Relaxed crystal structures

LiY (P63/mmc), relaxed in r2SCAN:
{"group": "P6_3/mmc", "cell": {"a": 5.305, "c": 8.543}, "sites": [["Li", "4f", "1/3", "2/3", 0.6058], ["Y", "2a", 0, 0, 0], ["Y", "2c", "1/3", "2/3", 0.25]]}

LiY (Pm-3m), relaxed in r2SCAN:
{"group": "Pm-3m", "cell": {"a": 3.742}, "sites": [["Li", "1b", 0.5, 0.5, 0.5], ["Y", "1a", 0, 0, 0]]}

LiY (Fd-3m), relaxed in r2SCAN:
{"group": "Fd-3m", "origin": 1, "cell": {"a": 7.496}, "sites": [["Li", "8b", 0.5, 0.5, 0.5], ["Y", "8a", 0, 0, 0]]}

LiY (P-3m1), relaxed in r2SCAN:
{"group": "P-3m1", "cell": {"a": 3.537, "c": 10.641}, "sites": [["Y", "2d", "1/3", "2/3", 0.1348], ["Li", "2d", "1/3", "2/3", 0.6101]]}

LiY (P21/m), relaxed in r2SCAN:
{"group": "P2_1/m", "cell": {"a": 6.368, "b": 3.615, "c": 47.634, "beta": 90.51}, "sites": [["Y", "2e", 0.0873, 0.25, 0.0308], ["Y", "2e", 0.5874, 0.75, 0.0308], ["Y", "2e", 0.4206, 0.25, 0.0926], ["Y", "2e", 0.9208, 0.75, 0.0926], ["Y", "2e", 0.0959, 0.25, 0.154], ["Y", "2e", 0.5951, 0.75, 0.1541], ["Y", "2e", 0.4308, 0.25, 0.2164], ["Y", "2e", 0.9267, 0.75, 0.2158], ["Y", "2e", 0.1006, 0.25, 0.2747], ["Y", "2e", 0.6079, 0.75, 0.278], ["Li", "2e", 0.3754, 0.25, 0.3319], ["Li", "2e", 0.8536, 0.25, 0.3329], ["Li", "2e", 0.1204, 0.75, 0.3675], ["Li", "2e", 0.6156, 0.75, 0.3706], ["Li", "2e", 0.3656, 0.25, 0.4067], ["Li", "2e", 0.8733, 0.25, 0.4062], ["Li", "2e", 0.1204, 0.75, 0.4441], ["Li", "2e", 0.6218, 0.75, 0.4438], ["Li", "2e", 0.3738, 0.25, 0.4812], ["Li", "2e", 0.8734, 0.25, 0.4813]]}

LiY (P-3), relaxed in r2SCAN:
{"group": "P-3", "cell": {"a": 6.278, "c": 58.082}, "sites": [["Y", "6g", 0.3333, 0, 0.0253], ["Y", "6g", 0.6667, 0, 0.076], ["Y", "6g", 0.3333, 0, 0.1268], ["Y", "6g", 0.6667, 0.0001, 0.1773], ["Y", "6g", 0.3335, 0.0002, 0.2283], ["Y", "6g", 0.6668, 0.0028, 0.2778], ["Li", "1b", 0, 0, 0.5], ["Li", "3f", 0.5, 0, 0.5], ["Li", "2d", "1/3", "2/3", 0.5431], ["Li", "6g", 0.8328, 0.6665, 0.5432], ["Li", "2d", "1/3", "2/3", 0.4135], ["Li", "6g", 0.1685, 0.3331, 0.5862], ["Li", "2c", 0, 0, 0.629], ["Li", "6g", 0.4912, -0.0019, 0.6292], ["Li", "2d", "1/3", "2/3", 0.6737], ["Li", "6g", 0.8666, 0.6676, 0.6723]]}

LiY (Cmcm), relaxed in r2SCAN:
{"group": "Cmcm", "cell": {"a": 3.625, "b": 90.969, "c": 5.963}, "sites": [["Y", "4c", 0, 0.1071, 0.25], ["Y", "4c", 0, 0.6405, 0.25], ["Y", "4c", 0, 0.1751, 0.25], ["Y", "4c", 0, 0.7096, 0.25], ["Y", "4c", 0, 0.2442, 0.25], ["Y", "4c", 0, 0.7788, 0.25], ["Y", "4c", 0, 0.3134, 0.25], ["Y", "4c", 0, 0.8482, 0.25], ["Y", "4c", 0, 0.3823, 0.25], ["Li", "8f", 0, 0.5824, -0.0198], ["Li", "4c", 0, 0.0627, 0.25], ["Li", "4c", 0, 0.9396, 0.25], ["Li", "8f", 0, 0.5411, 0.0036], ["Li", "4c", 0, 0.0206, 0.25], ["Li", "4c", 0, 0.9794, 0.25], ["Li", "4b", 0, 0.5, 0]]}

LiY (C2/m), relaxed in r2SCAN:
{"group": "C2/m", "cell": {"a": 114.535, "b": 3.613, "c": 6.348, "beta": 92.66}, "sites": [["Li", "4i", 0.1637, 0, 0.0443], ["Li", "4i", 0.1639, 0, 0.5615], ["Li", "4i", 0.195, 0, 0.0811], ["Li", "4i", 0.1949, 0, 0.575], ["Li", "4i", 0.2264, 0, 0.1056], ["Li", "4i", 0.2264, 0, 0.6045], ["Li", "4i", 0.2578, 0, 0.1315], ["Li", "4i", 0.2578, 0, 0.6316], ["Li", "4i", 0.2893, 0, 0.1588], ["Li", "4i", 0.2893, 0, 0.6578], ["Li", "4i", 0.3203, 0, 0.1839], ["Li", "4i", 0.3212, 0, 0.687], ["Y", "4i", 0.0128, 0, 0.846], ["Y", "4i", 0.0384, 0, 0.1976], ["Y", "4i", 0.064, 0, 0.8892], ["Y", "4i", 0.0899, 0, 0.2396], ["Y", "4i", 0.1153, 0, 0.9311], ["Y", "4i", 0.1393, 0, 0.2851], ["Y", "4i", 0.3589, 0, 0.219], ["Y", "4i", 0.3849, 0, 0.5651], ["Y", "4i", 0.4105, 0, 0.2591], ["Y", "4i", 0.4359, 0, 0.6115], ["Y", "4i", 0.4616, 0, 0.3027], ["Y", "4i", 0.4873, 0, 0.6541]]}
